Relaxed point defects in CaCs6Ge8 (Pa-3)

Each is one defect in a periodic cell, named by the atoms that it adds and removes. Nearby atoms may have rearranged, and its site needn't be the most stable one. Unless it was free, the lattice is the bulk crystal's, which may come from another functional.

One Ge vacancy (Ca4Cs24Ge31, charge +2), relaxed in r2SCAN:
59
Lattice="13.891 0 0 0 13.891 0 0 0 13.891" pbc="T T T"
Cs 9.693 2.087 0.629
Ge 4.228 8.153 0.704
Cs 10.406 9.363 0.698
Ge 1.02 2.574 0.994
Ge 6.281 9.754 1.214
Cs 0.646 10.039 2.289
Ge 1.431 0.603 2.46
Cs 6.328 3.775 2.599
Ge 2.692 2.634 2.715
Ge 5.833 7.63 2.711
Ge 4.286 9.628 2.744
Cs 9.483 6.301 3.407
Cs 4.805 13.121 3.489
Cs 2.491 6.339 3.59
Cs 11.448 13.137 3.557
Ge 8.126 0.678 4.237
Ge 9.596 2.725 4.296
Ge 12.808 7.482 4.328
Ge 11.326 9.531 4.296
Cs 13.084 3.393 4.85
Cs 7.65 10.072 4.767
Ge 13.331 9.58 5.828
Ge 7.607 2.678 5.855
Ge 9.736 1.194 6.29
Cs 3.758 2.524 6.323
Ge 11.216 8.072 6.344
Cs 3.395 9.429 6.293
Ca 7.092 13.845 6.954
Ca 13.862 6.905 7.058
Ge 4.357 12.752 7.411
Ge 2.69 5.791 7.565
Cs 10.604 11.474 7.612
Cs 9.948 4.798 7.689
Ge 0.675 4.203 8.117
Ge 6.352 11.212 8.14
Cs 1.976 0.587 9.549
Cs 6.264 3.328 9.537
Cs 0.671 10.258 9.458
Ge 4.234 11.329 9.504
Ge 2.718 4.257 9.583
Ge 5.723 13.361 9.576
Ge 1.217 6.273 9.695
Cs 4.855 7.637 9.905
Cs 9.447 0.678 10.299
Cs 11.476 7.555 10.625
Ge 8.084 6.328 11.242
Ge 12.765 13.226 11.182
Ge 11.261 11.208 11.26
Cs 13.102 3.59 11.449
Ge 9.472 4.229 11.372
Cs 7.564 10.736 11.593
Ge 7.398 4.352 12.825
Ge 13.245 11.194 12.812
Cs 3.358 4.937 13.074
Cs 3.445 11.346 13.1
Ge 11.145 12.756 13.237
Ge 9.559 5.752 13.377
Ca 13.749 13.881 13.847
Ca 6.931 7.107 13.874

One Ge vacancy (Ca4Cs24Ge31, charge -2), relaxed in r2SCAN:
59
Lattice="13.891 0 0 0 13.891 0 0 0 13.891" pbc="T T T"
Ca 0.219 0.195 0.254
Ge 4.258 8.022 0.559
Ge 2.907 1.289 0.729
Cs 10.585 2.529 0.651
Cs 10.626 9.329 0.674
Ge 0.757 2.949 1.102
Ge 6.334 9.521 1.15
Cs 6.105 3.026 2.159
Cs 0.661 10.395 2.468
Ge 4.263 9.478 2.613
Ge 5.741 7.436 2.667
Ge 1.539 1.267 2.89
Cs 2.266 5.938 3.122
Cs 4.437 13.123 3.383
Cs 9.156 6.222 3.645
Cs 11.618 13.301 3.619
Ge 9.471 2.543 4.235
Ge 12.637 7.628 4.223
Ge 8.023 0.485 4.28
Ge 11.117 9.639 4.342
Cs 13.087 3.509 4.378
Cs 7.527 10.356 4.524
Ge 7.44 2.629 5.724
Ge 13.144 9.67 5.839
Cs 3.089 2.153 6.214
Ge 9.531 1.123 6.337
Ge 11.105 8.065 6.328
Cs 3.571 9.218 6.25
Ca 13.855 6.967 6.852
Ca 6.848 13.879 6.986
Ge 2.637 5.743 7.41
Cs 10.36 4.475 7.544
Cs 10.379 11.505 7.695
Ge 4.21 12.688 7.681
Ge 0.51 4.277 7.999
Ge 6.306 11.124 8.075
Cs 6.255 3.649 9.18
Cs 0.649 10.71 9.315
Ge 2.579 4.253 9.441
Ge 1.138 6.334 9.509
Ge 4.336 11.13 9.658
Ge 5.858 13.15 9.698
Cs 4.505 7.528 10.307
Cs 11.546 7.664 10.434
Cs 2.571 0.701 10.698
Cs 9.322 0.655 10.714
Ge 8.075 6.342 11.138
Ge 9.652 4.362 11.153
Ge 11.357 11.346 11.392
Ge 12.833 13.418 11.381
Cs 7.676 10.372 11.505
Cs 13.301 3.568 11.556
Ge 7.641 4.232 12.668
Ge 13.437 11.337 12.855
Cs 3.414 4.531 13.056
Ge 9.656 5.863 13.186
Cs 3.598 11.55 13.283
Ge 11.365 12.821 13.464
Ca 6.937 6.853 13.875

One Ge vacancy (Ca4Cs24Ge31, charge -4), relaxed in r2SCAN:
59
Lattice="13.891 0 0 0 13.891 0 0 0 13.891" pbc="T T T"
Ca 6.963 6.821 0.043
Ge 4.321 8.04 0.522
Cs 10.629 9.393 0.716
Cs 10.653 2.512 0.78
Ge 6.404 9.563 1.039
Ge 0.412 2.896 1.323
Ge 4.318 9.652 2.465
Cs 6.17 3.589 2.565
Cs 1.846 6.233 2.597
Cs 0.702 10.794 2.631
Ge 2.525 2.669 2.66
Ge 5.759 7.578 2.682
Ge 0.992 0.717 2.886
Cs 4.347 13.358 3.297
Cs 11.476 13.426 3.46
Cs 9.368 6.392 3.591
Ge 7.979 0.745 4.295
Ge 12.703 7.805 4.252
Cs 7.576 10.667 4.33
Ge 9.492 2.754 4.372
Ge 11.188 9.818 4.448
Cs 13.204 3.312 4.741
Ge 7.501 2.757 5.935
Ge 13.227 9.729 5.95
Cs 3.399 2.534 6.086
Cs 3.791 8.973 6.09
Ge 9.561 1.194 6.368
Ge 11.165 8.162 6.373
Ca 13.872 6.912 6.845
Ca 6.891 0.032 6.992
Ge 4.324 12.495 7.355
Ge 2.638 5.788 7.62
Cs 10.339 4.538 7.678
Cs 10.553 11.69 7.753
Ge 6.468 11.085 7.889
Ge 0.553 4.264 8.153
Ge 4.397 10.905 9.329
Cs 0.72 10.37 9.397
Cs 6.209 3.447 9.455
Cs 2.1 0.554 9.607
Ge 1.052 6.373 9.616
Ge 5.72 13.031 9.558
Ge 2.554 4.321 9.691
Cs 11.456 7.643 10.415
Cs 4.418 7.38 10.606
Cs 9.08 0.511 11.099
Ge 8.072 6.216 11.201
Ge 12.811 13.284 11.239
Ge 9.659 4.249 11.278
Cs 7.621 10.183 11.324
Ge 11.273 11.255 11.441
Cs 13.3 3.713 11.73
Ge 7.683 4.165 12.838
Ge 13.469 11.275 12.777
Cs 3.744 11.48 12.973
Ge 9.698 5.853 13.24
Cs 3.69 3.455 13.259
Ge 11.505 12.827 13.441
Ca 0.511 0.218 13.84

One Ge vacancy (Ca4Cs24Ge31, charge -1, atomic moments summing to 0.3 μB), relaxed in r2SCAN:
59
Lattice="13.891 0 0 0 13.891 0 0 0 13.891" pbc="T T T"
Ca 0.205 0.188 0.221
Ge 4.242 8.01 0.563
Ge 2.899 1.238 0.727
Cs 10.554 2.527 0.654
Cs 10.608 9.326 0.668
Ge 0.701 2.924 1.141
Ge 6.316 9.521 1.151
Cs 6.133 3.025 2.155
Cs 0.665 10.346 2.424
Ge 4.254 9.471 2.616
Ge 5.735 7.433 2.669
Ge 1.568 1.306 2.865
Cs 2.262 5.976 3.139
Cs 4.482 13.106 3.376
Cs 9.169 6.236 3.629
Cs 11.598 13.305 3.599
Ge 9.476 2.56 4.243
Ge 12.666 7.628 4.221
Ge 8.031 0.496 4.274
Ge 11.143 9.637 4.329
Cs 13.055 3.543 4.404
Cs 7.542 10.352 4.513
Ge 7.442 2.629 5.725
Ge 13.17 9.677 5.826
Cs 3.107 2.177 6.235
Ge 9.537 1.129 6.334
Ge 11.134 8.075 6.322
Cs 3.565 9.231 6.257
Ca 13.878 6.98 6.864
Ca 6.86 13.868 6.97
Ge 2.645 5.738 7.421
Cs 10.375 4.477 7.561
Cs 10.388 11.495 7.698
Ge 4.212 12.693 7.663
Ge 0.52 4.277 8.003
Ge 6.306 11.132 8.073
Cs 6.261 3.612 9.205
Cs 0.647 10.709 9.318
Ge 2.583 4.247 9.454
Ge 1.149 6.328 9.524
Ge 4.331 11.152 9.65
Ge 5.852 13.167 9.684
Cs 4.505 7.548 10.324
Cs 11.542 7.661 10.443
Cs 2.561 0.693 10.668
Cs 9.311 0.656 10.716
Ge 8.062 6.336 11.144
Ge 9.636 4.355 11.158
Ge 11.351 11.349 11.399
Ge 12.823 13.42 11.377
Cs 7.666 10.379 11.509
Cs 13.288 3.576 11.554
Ge 7.631 4.225 12.677
Ge 13.437 11.341 12.846
Cs 3.394 4.525 13.079
Ge 9.651 5.855 13.188
Cs 3.599 11.522 13.267
Ge 11.362 12.825 13.467
Ca 6.933 6.852 13.882

One Ge vacancy (Ca4Cs24Ge31, charge -3), relaxed in r2SCAN:
59
Lattice="13.891 0 0 0 13.891 0 0 0 13.891" pbc="T T T"
Ca 6.953 6.837 0.043
Ge 4.315 8.053 0.539
Cs 10.631 9.378 0.719
Cs 10.619 2.509 0.799
Ge 6.406 9.58 1.041
Ge 0.418 2.882 1.31
Ge 4.326 9.669 2.481
Ge 2.561 2.615 2.582
Cs 6.178 3.605 2.579
Cs 1.864 6.221 2.581
Cs 0.709 10.726 2.598
Ge 5.766 7.603 2.688
Ge 0.994 0.701 2.864
Cs 4.35 13.328 3.363
Cs 11.5 13.394 3.49
Cs 9.346 6.38 3.606
Ge 7.981 0.74 4.295
Ge 12.711 7.748 4.261
Ge 9.505 2.744 4.365
Ge 11.2 9.763 4.443
Cs 7.582 10.64 4.371
Cs 13.21 3.333 4.708
Ge 7.52 2.766 5.926
Ge 13.247 9.706 5.928
Cs 3.366 2.495 6.073
Cs 3.809 9.019 6.119
Ge 9.578 1.183 6.353
Ge 11.188 8.136 6.389
Ca 0.014 6.93 6.856
Ca 6.905 0.058 7.01
Ge 4.318 12.537 7.391
Ge 2.655 5.789 7.617
Cs 10.379 4.51 7.676
Cs 10.553 11.664 7.74
Ge 6.465 11.145 7.958
Ge 0.557 4.262 8.121
Cs 6.215 3.512 9.397
Cs 0.707 10.367 9.408
Ge 4.377 10.97 9.378
Cs 2.037 0.562 9.599
Ge 1.054 6.349 9.62
Ge 5.703 13.101 9.592
Ge 2.552 4.307 9.665
Cs 11.448 7.622 10.439
Cs 4.411 7.418 10.602
Cs 9.136 0.536 11.015
Ge 8.054 6.226 11.211
Ge 12.805 13.286 11.246
Ge 9.635 4.252 11.276
Cs 7.646 10.193 11.328
Ge 11.294 11.248 11.441
Cs 13.276 3.68 11.701
Ge 7.653 4.172 12.83
Ge 13.47 11.281 12.788
Cs 3.677 11.502 13.014
Cs 3.676 3.481 13.178
Ge 9.672 5.839 13.249
Ge 11.495 12.821 13.446
Ca 0.489 0.221 13.828

One interstitial Ge atom (Ca4Cs24Ge33, charge +2), relaxed in r2SCAN:
61
Lattice="13.891 0 0 0 13.891 0 0 0 13.891" pbc="T T T"
Ca 7.168 6.945 0.089
Ge 2.142 1.655 0.272
Ge 4.444 8.116 0.51
Cs 10.49 9.3 0.693
Cs 9.443 1.41 0.777
Ge 13.876 2.923 0.873
Ge 6.468 9.71 1.011
Ge 11.874 4.419 1.376
Cs 0.636 10.096 2.193
Ge 2.106 3.101 2.377
Ge 0.798 1.018 2.518
Ge 4.396 9.74 2.454
Cs 6.081 3.736 2.578
Ge 5.906 7.731 2.664
Cs 4.324 13.403 3.236
Cs 2.511 6.548 3.522
Cs 9.289 6.318 3.757
Cs 11.649 13.225 3.986
Ge 12.806 7.485 4.199
Ge 7.97 0.729 4.251
Ge 9.505 2.72 4.312
Ge 11.289 9.515 4.258
Cs 7.673 10.566 4.401
Cs 13.047 3.575 4.742
Ge 13.364 9.608 5.679
Ge 7.502 2.776 5.877
Cs 3.451 2.478 6.188
Cs 3.747 9.364 6.164
Ge 9.559 1.195 6.324
Ge 11.328 8.023 6.292
Ca 6.898 0.028 6.911
Ca 0.128 6.983 6.942
Ge 2.859 5.859 7.476
Ge 4.268 12.73 7.534
Cs 10.337 11.215 7.581
Cs 10.227 4.692 7.766
Ge 0.813 4.309 8.038
Ge 6.388 11.224 8.06
Cs 0.753 10.552 9.099
Ge 2.877 4.327 9.495
Ge 4.355 11.214 9.544
Ge 1.387 6.355 9.592
Ge 5.815 13.274 9.609
Cs 6.367 3.279 9.659
Cs 4.937 7.596 10.102
Cs 9.544 0.511 10.167
Cs 2.408 0.655 10.203
Cs 12.126 7.462 11.02
Ge 11.386 11.003 11.048
Cs 13.325 3.162 11.115
Ge 12.793 13.098 11.068
Ge 8.757 6.163 11.531
Cs 7.696 10.708 11.542
Ge 9.844 3.939 11.597
Ge 13.312 11.088 12.673
Ge 7.799 4.167 13.009
Ge 11.116 12.519 13.022
Cs 2.649 5.244 13.109
Cs 3.42 11.421 13.058
Ge 9.974 5.398 13.791
Ca 13.59 13.854 13.803

One interstitial Ge atom (Ca4Cs24Ge33, charge -2), relaxed in r2SCAN:
61
Lattice="13.891 0 0 0 13.891 0 0 0 13.891" pbc="T T T"
Ca 0.096 0.061 0.019
Ca 7.568 6.777 0.198
Ge 4.618 7.938 0.494
Ge 2.888 0.99 0.622
Cs 9.819 2.147 0.713
Ge 0.964 2.721 0.959
Ge 10.555 5.962 0.983
Cs 10.528 9.647 1.028
Ge 6.543 9.559 1.142
Cs 6.503 3.61 2.422
Cs 0.719 10.458 2.448
Ge 2.926 2.641 2.54
Ge 4.376 9.53 2.473
Ge 1.251 0.769 2.695
Ge 5.941 7.557 2.713
Cs 2.404 6.326 3.075
Cs 12.755 4.251 3.345
Cs 4.646 13.181 3.37
Cs 11.798 13.469 3.9
Ge 8.109 0.546 4.284
Cs 9.146 6.428 4.28
Ge 9.644 2.549 4.414
Ge 12.815 7.824 4.358
Cs 7.705 10.471 4.511
Ge 11.377 9.86 4.557
Ge 7.54 2.636 5.789
Ge 13.463 9.797 5.99
Cs 2.789 2.202 6.209
Cs 3.611 9.191 6.193
Ge 9.515 1.049 6.453
Ge 11.377 8.29 6.533
Ca 6.802 0 6.956
Ca 0.074 6.971 6.975
Cs 10.665 4.42 7.516
Ge 2.674 5.703 7.636
Ge 4.162 12.658 7.593
Cs 10.547 11.596 7.79
Ge 6.285 11.127 7.989
Ge 0.502 4.282 8.178
Cs 6.136 3.747 8.979
Cs 0.665 10.427 9.451
Ge 4.285 11.052 9.533
Ge 2.531 4.213 9.662
Ge 1.138 6.327 9.696
Ge 5.765 13.09 9.651
Cs 2.445 0.639 10.457
Cs 4.552 7.455 10.481
Cs 9.143 0.485 10.596
Ge 9.262 4.005 10.719
Ge 8.026 6.257 11.059
Cs 11.683 7.571 11.177
Ge 12.772 13.31 11.229
Cs 7.664 10.132 11.341
Ge 11.266 11.277 11.393
Cs 13.008 3.675 11.727
Ge 7.301 4.107 12.418
Ge 9.63 5.169 12.809
Ge 13.339 11.265 12.816
Cs 3.705 4.434 13.139
Cs 3.739 11.408 13.198
Ge 11.299 12.845 13.362

One interstitial Ge atom (Ca4Cs24Ge33, charge -4), relaxed in r2SCAN:
61
Lattice="13.891 0 0 0 13.891 0 0 0 13.891" pbc="T T T"
Ge 2.642 1.176 0.613
Ge 4.243 8.036 0.619
Cs 9.915 2.068 0.672
Cs 10.372 9.433 0.652
Ge 0.507 2.705 1.153
Ge 6.325 9.566 1.186
Cs 6.257 3.011 2.061
Cs 0.735 10.393 2.334
Ge 2.58 2.672 2.625
Ge 1.092 0.635 2.7
Ge 5.757 7.447 2.694
Ge 4.294 9.532 2.659
Cs 4.901 13.213 2.933
Cs 2.391 6.25 3.386
Cs 11.411 13.242 3.421
Cs 9.253 6.195 3.504
Ge 8.117 0.609 4.287
Ge 9.608 2.629 4.334
Ge 12.741 7.577 4.251
Ge 11.221 9.592 4.301
Cs 13.185 3.381 4.542
Cs 7.572 10.434 4.486
Ge 7.569 2.694 5.829
Ge 13.243 9.644 5.816
Cs 3.425 2.295 6.187
Cs 3.579 9.355 6.248
Ge 11.178 8.072 6.321
Ge 9.643 1.156 6.406
Ca 13.889 6.948 6.941
Ca 6.94 13.887 6.943
Ge 4.243 12.723 7.477
Cs 10.311 4.529 7.636
Ge 2.704 5.813 7.553
Cs 10.451 11.586 7.699
Ge 0.637 4.248 8.065
Ge 6.318 11.188 8.052
Cs 0.708 10.519 9.335
Cs 6.31 3.43 9.419
Ge 2.662 4.295 9.576
Ge 1.148 6.315 9.627
Ge 4.284 11.257 9.553
Ge 5.776 13.274 9.602
Cs 4.642 7.688 10.363
Cs 2.5 0.651 10.486
Cs 11.484 7.638 10.475
Cs 9 0.676 10.931
Ge 9.594 4.351 11.227
Ge 8.124 6.431 11.187
Ge 12.797 13.261 11.185
Ge 11.316 11.216 11.257
Cs 13.155 3.505 11.554
Cs 7.627 10.889 11.829
Ge 7.571 4.312 12.71
Ge 13.391 11.187 12.726
Cs 3.531 4.445 13.224
Cs 3.948 11.798 13.206
Ge 9.653 5.859 13.257
Ge 11.26 12.708 13.272
Ge 6.893 0.042 13.838
Ca 0.003 0.003 13.888
Ca 6.947 6.94 13.886

One interstitial Ge atom (Ca4Cs24Ge33, charge +1, atomic moments summing to 0.4 μB), relaxed in r2SCAN:
61
Lattice="13.891 0 0 0 13.891 0 0 0 13.891" pbc="T T T"
Ca 7.135 6.857 0.077
Ge 2.219 1.604 0.329
Ge 4.424 8.059 0.516
Ge 12.494 5.087 0.691
Cs 10.487 9.308 0.692
Cs 9.993 1.765 0.906
Ge 13.856 2.801 0.988
Ge 6.461 9.639 0.994
Cs 0.634 10.222 2.268
Ge 2.119 3.065 2.369
Ge 4.396 9.703 2.446
Ge 0.817 0.912 2.55
Cs 6.085 3.614 2.487
Ge 5.896 7.683 2.665
Cs 4.297 13.448 3.104
Cs 2.483 6.519 3.487
Cs 9.367 6.304 3.613
Cs 11.652 13.282 4.084
Ge 12.823 7.583 4.184
Ge 11.269 9.578 4.244
Ge 7.985 0.713 4.282
Ge 9.452 2.753 4.427
Cs 7.646 10.552 4.39
Cs 12.993 3.716 4.543
Ge 13.294 9.666 5.738
Ge 7.399 2.74 5.901
Cs 3.35 2.431 6.146
Ge 11.268 8.038 6.24
Cs 3.709 9.341 6.155
Ge 9.48 1.21 6.423
Ca 0.064 7.008 6.938
Ca 6.836 13.879 6.919
Ge 2.801 5.852 7.45
Cs 10.307 11.21 7.637
Ge 4.224 12.676 7.577
Cs 10.177 4.73 7.777
Ge 0.74 4.313 7.991
Ge 6.346 11.164 8.059
Cs 0.735 10.48 9.159
Ge 2.805 4.297 9.452
Ge 1.331 6.337 9.565
Ge 4.333 11.143 9.573
Ge 5.807 13.197 9.633
Cs 6.331 3.272 9.662
Cs 4.869 7.521 10.169
Cs 9.481 0.523 10.307
Cs 2.443 0.623 10.262
Cs 13.35 3.083 11.094
Ge 11.375 10.989 11.103
Ge 12.803 13.073 11.08
Cs 12.2 7.398 11.273
Ge 8.728 6.201 11.515
Cs 7.709 10.595 11.519
Ge 9.898 4.019 11.558
Ge 13.325 11.066 12.691
Ge 7.828 4.106 12.955
Cs 2.425 5.248 13.147
Cs 3.439 11.388 13.082
Ge 11.16 12.54 13.07
Ge 9.94 5.411 13.772
Ca 13.696 13.809 13.811

One interstitial Ge atom (Ca4Cs24Ge33, charge -1, atomic moments summing to 0.4 μB), relaxed in r2SCAN:
61
Lattice="13.891 0 0 0 13.891 0 0 0 13.891" pbc="T T T"
Ca 7.301 7.036 0.261
Ge 2.802 0.998 0.571
Cs 9.747 1.673 0.741
Ge 4.411 8.018 0.669
Ge 0.893 2.727 0.841
Cs 11.039 8.879 0.765
Ge 9.432 5.213 1.196
Ge 6.312 9.729 1.215
Ge 2.798 2.662 2.491
Cs 0.698 10.603 2.51
Ge 1.126 0.797 2.616
Cs 6.407 3.596 2.59
Ge 4.201 9.636 2.613
Ge 5.84 7.736 2.843
Cs 12.586 4.253 3.107
Cs 4.608 13.244 3.306
Cs 2.493 6.281 3.36
Cs 11.737 13.309 3.816
Ge 12.866 7.733 4.21
Ge 8.073 0.569 4.291
Ge 9.726 2.465 4.408
Ge 11.322 9.693 4.409
Cs 7.728 10.582 4.449
Cs 8.875 6.333 4.501
Ge 7.696 2.644 5.877
Ge 13.39 9.691 5.891
Cs 2.777 2.168 6.183
Ge 11.377 8.077 6.339
Cs 3.761 9.247 6.314
Ge 9.582 0.903 6.409
Ca 0.177 6.904 6.829
Ca 6.825 0.028 6.967
Cs 10.886 4.109 7.525
Ge 2.808 5.731 7.606
Cs 10.489 11.431 7.715
Ge 4.215 12.719 7.652
Ge 6.36 11.232 8.145
Ge 0.661 4.296 8.197
Cs 6.259 3.736 9.122
Cs 0.763 10.461 9.33
Ge 1.209 6.441 9.593
Ge 2.662 4.369 9.722
Ge 4.352 11.226 9.672
Ge 5.803 13.288 9.697
Cs 11.366 7.599 10.03
Cs 9.378 0.609 10.437
Cs 2.386 0.722 10.445
Cs 4.507 7.668 10.577
Ge 9.449 4.273 10.905
Ge 12.732 13.185 11.202
Ge 7.908 6.32 11.286
Ge 11.379 11.047 11.296
Cs 13.144 3.937 11.698
Cs 7.69 10.514 11.652
Ge 10.036 5.924 12.743
Ge 13.448 11.162 12.734
Ge 7.924 4.282 12.937
Cs 3.862 4.434 13.216
Cs 3.493 11.385 13.232
Ge 11.284 12.522 13.328
Ca 13.888 0.029 13.841

One interstitial Ge atom (Ca4Cs24Ge33, charge -3, atomic moments summing to 0.5 μB), relaxed in r2SCAN:
61
Lattice="13.891 0 0 0 13.891 0 0 0 13.891" pbc="T T T"
Ca 13.889 0.004 -0.001
Ge 2.632 1.194 0.589
Ge 4.254 8.067 0.623
Cs 10.015 2.146 0.654
Cs 10.447 9.35 0.661
Ge 0.519 2.714 1.151
Ge 6.333 9.574 1.205
Cs 6.294 2.971 2.049
Cs 0.718 10.385 2.361
Ge 2.595 2.676 2.614
Ge 1.118 0.635 2.689
Ge 5.773 7.474 2.697
Ge 4.293 9.541 2.679
Cs 4.832 13.203 2.987
Cs 2.399 6.26 3.391
Cs 9.264 6.208 3.524
Cs 11.455 13.236 3.474
Ge 8.123 0.592 4.292
Ge 9.606 2.621 4.33
Ge 12.743 7.578 4.256
Ge 11.226 9.594 4.31
Cs 13.198 3.397 4.538
Cs 7.58 10.382 4.532
Ge 7.561 2.686 5.807
Ge 13.249 9.644 5.823
Cs 3.405 2.308 6.198
Ge 11.179 8.072 6.326
Cs 3.555 9.345 6.256
Ge 9.635 1.156 6.402
Ca 13.889 6.947 6.94
Ca 6.94 13.886 6.94
Ge 2.702 5.813 7.548
Ge 4.25 12.724 7.484
Cs 10.332 4.541 7.627
Cs 10.469 11.57 7.689
Ge 0.63 4.248 8.059
Ge 6.326 11.195 8.073
Cs 0.694 10.505 9.337
Cs 6.303 3.477 9.37
Ge 2.657 4.294 9.567
Ge 1.146 6.315 9.621
Ge 4.287 11.264 9.559
Ge 5.771 13.291 9.593
Cs 4.634 7.673 10.344
Cs 2.463 0.657 10.441
Cs 11.48 7.627 10.474
Cs 9.08 0.685 10.864
Ge 9.594 4.338 11.205
Ge 8.116 6.406 11.181
Ge 12.771 13.26 11.198
Ge 11.303 11.21 11.268
Cs 13.174 3.518 11.531
Cs 7.591 10.949 11.857
Ge 7.559 4.306 12.683
Ge 13.379 11.181 12.731
Cs 3.461 4.521 13.215
Cs 3.832 11.71 13.226
Ge 9.64 5.819 13.254
Ge 11.264 12.687 13.297
Ge 6.885 0.049 13.831
Ca 6.947 6.943 13.884

Cs in place of one Ca atom (Ca3Cs25Ge32, charge -1), relaxed in r2SCAN:
60
Lattice="13.891 0 0 0 13.891 0 0 0 13.891" pbc="T T T"
Cs 13.537 0.132 0.221
Cs 9.606 1.691 0.626
Ge 4.287 8.197 0.554
Cs 10.258 9.325 0.581
Ge 2.902 1.324 0.952
Ge 6.375 9.717 1.033
Ge 1.051 3.062 1.434
Cs 0.647 9.861 1.856
Cs 6.489 3.602 2.569
Ge 5.86 7.696 2.628
Ge 4.36 9.733 2.557
Ge 3.099 2.938 2.914
Ge 1.401 1.072 3.051
Cs 9.497 6.203 3.436
Cs 2.534 6.386 3.453
Cs 4.569 13.332 3.567
Ge 11.341 9.541 4.141
Ge 12.866 7.525 4.187
Ge 8.241 0.573 4.28
Cs 12.183 13.257 4.274
Ge 9.791 2.557 4.359
Cs 7.694 10.461 4.406
Cs 13.306 3.692 4.547
Ge 13.328 9.625 5.693
Ge 7.727 2.663 5.831
Ge 11.256 8.049 6.187
Cs 3.465 9.436 6.195
Ge 9.715 1.061 6.398
Cs 3.312 2.44 6.418
Ca 6.929 0.025 6.92
Ca 0.011 6.965 6.962
Cs 10.309 11.313 7.461
Ge 4.17 12.834 7.486
Cs 10.427 4.472 7.708
Ge 2.643 5.813 7.686
Ge 6.208 11.267 8.042
Ge 0.526 4.312 8.258
Cs 6.197 3.486 9.387
Cs 0.573 10.304 9.362
Ge 4.161 11.334 9.521
Ge 5.668 13.359 9.581
Ge 1.096 6.418 9.722
Ge 2.558 4.355 9.752
Cs 1.921 0.638 10.05
Cs 9.383 0.598 10.185
Cs 4.504 7.691 10.401
Cs 11.426 7.428 10.488
Ge 11.001 10.876 10.85
Ge 12.51 12.922 10.943
Ge 8.091 6.185 11.24
Ge 9.539 4.109 11.352
Cs 7.494 10.558 11.418
Cs 13.273 4.035 12.083
Ge 12.875 10.939 12.564
Ge 7.473 4.179 12.809
Ge 10.783 12.45 12.809
Cs 3.837 11.938 13.24
Cs 3.665 4.501 13.3
Ge 9.594 5.628 13.361
Ca 6.953 6.956 13.863

Cs in place of one Ge atom (Ca4Cs25Ge31, charge +1, atomic moments summing to 0.6 μB), relaxed in r2SCAN:
60
Lattice="13.891 0 0 0 13.891 0 0 0 13.891" pbc="T T T"
Ca 6.82 6.939 0.091
Cs 9.976 2.16 0.663
Ge 0.942 2.537 0.723
Cs 10.385 9.227 0.772
Ge 4.253 8.195 0.877
Ge 6.361 9.711 1.288
Ge 1.866 0.468 1.922
Ge 2.829 2.723 2.33
Cs 0.735 10.215 2.423
Cs 6.401 3.659 2.608
Ge 5.916 7.639 2.841
Ge 4.417 9.669 2.902
Cs 4.802 13.204 3.529
Cs 11.616 13.117 3.565
Cs 9.418 6.213 3.699
Cs 2.675 6.251 3.733
Cs 13.419 3.406 4.114
Ge 8.189 0.598 4.297
Ge 9.802 2.538 4.348
Ge 12.86 7.453 4.332
Ge 11.357 9.483 4.385
Cs 7.709 10.283 4.808
Ge 7.783 2.679 5.857
Ge 13.393 9.522 5.883
Cs 3.584 2.494 6.128
Ge 9.771 1.021 6.364
Ge 11.318 7.987 6.417
Cs 3.438 9.491 6.427
Ca 7.032 0.043 7.033
Ca 0.097 6.815 7.008
Ge 4.296 12.846 7.517
Cs 10.623 4.358 7.648
Cs 10.674 11.451 7.683
Ge 2.801 5.746 7.763
Ge 0.756 4.137 8.131
Ge 6.292 11.357 8.333
Cs 6.322 3.791 9.158
Cs 1.673 0.548 9.424
Cs 0.609 10.146 9.578
Ge 1.122 6.205 9.729
Ge 4.134 11.485 9.65
Ge 5.606 13.547 9.683
Ge 2.676 4.211 9.786
Cs 4.71 7.738 10.218
Cs 9.296 0.633 10.417
Cs 11.315 7.479 10.485
Ge 12.613 13.051 11.157
Ge 9.428 4.253 11.307
Ge 7.985 6.32 11.329
Ge 11.114 11.034 11.327
Cs 13.032 3.441 11.472
Cs 7.482 10.778 11.753
Cs 4.319 1.932 12.692
Ge 7.366 4.223 12.781
Ge 13.129 11.086 12.844
Cs 2.213 5.634 13.335
Cs 3.358 11.421 13.331
Ge 11.054 12.66 13.254
Ge 9.479 5.672 13.402
Ca 13.743 13.839 13.785

Cs in place of one Ge atom (Ca4Cs25Ge31, charge +3), relaxed in r2SCAN:
60
Lattice="13.891 0 0 0 13.891 0 0 0 13.891" pbc="T T T"
Cs 9.679 2.045 0.512
Cs 10.416 9.258 0.558
Ge 4.197 7.978 0.688
Ge 1.064 2.423 0.81
Ge 6.214 9.62 1.148
Cs 0.552 10.068 2.278
Ge 1.253 0.542 2.425
Cs 6.221 3.602 2.433
Ge 2.587 2.533 2.655
Ge 5.829 7.516 2.689
Ge 4.233 9.492 2.701
Cs 9.554 6.183 3.102
Cs 2.327 6.26 3.395
Cs 4.591 13.035 3.489
Cs 11.265 13.059 3.459
Ge 7.93 0.693 4.168
Ge 9.472 2.683 4.218
Ge 12.729 7.442 4.205
Ge 11.166 9.426 4.201
Cs 7.615 10.341 4.46
Cs 13.028 3.28 4.694
Ge 7.51 2.684 5.834
Ge 13.125 9.515 5.777
Ge 9.592 1.115 6.187
Ge 11.07 7.895 6.207
Cs 3.111 9.501 6.205
Cs 3.57 2.369 6.27
Cs 6.477 6.479 6.441
Ca 13.804 6.851 6.912
Ca 6.964 13.79 6.892
Ge 4.246 12.698 7.399
Ge 2.693 5.795 7.457
Cs 10.445 11.36 7.531
Cs 10.307 4.446 7.639
Ge 0.684 4.167 7.959
Ge 6.232 11.071 7.967
Cs 0.572 10.233 9.366
Ge 4.173 11.2 9.435
Cs 6.175 3.1 9.549
Ge 2.684 4.243 9.476
Ge 1.147 6.235 9.548
Ge 5.719 13.174 9.525
Cs 2.007 0.536 9.675
Cs 9.381 0.567 10.236
Cs 4.518 7.628 10.253
Cs 11.316 7.511 10.363
Ge 7.922 6.222 11.076
Ge 12.684 13.149 11.09
Ge 9.382 4.156 11.197
Ge 11.204 11.118 11.161
Cs 13.079 3.625 11.379
Cs 7.531 10.566 11.467
Ge 7.376 4.266 12.736
Ge 13.184 11.116 12.716
Cs 3.416 4.729 13.001
Ge 9.526 5.726 13.146
Cs 3.393 11.214 13.068
Ge 11.064 12.659 13.141
Ca 6.913 7.003 13.8
Ca 13.66 13.792 13.751
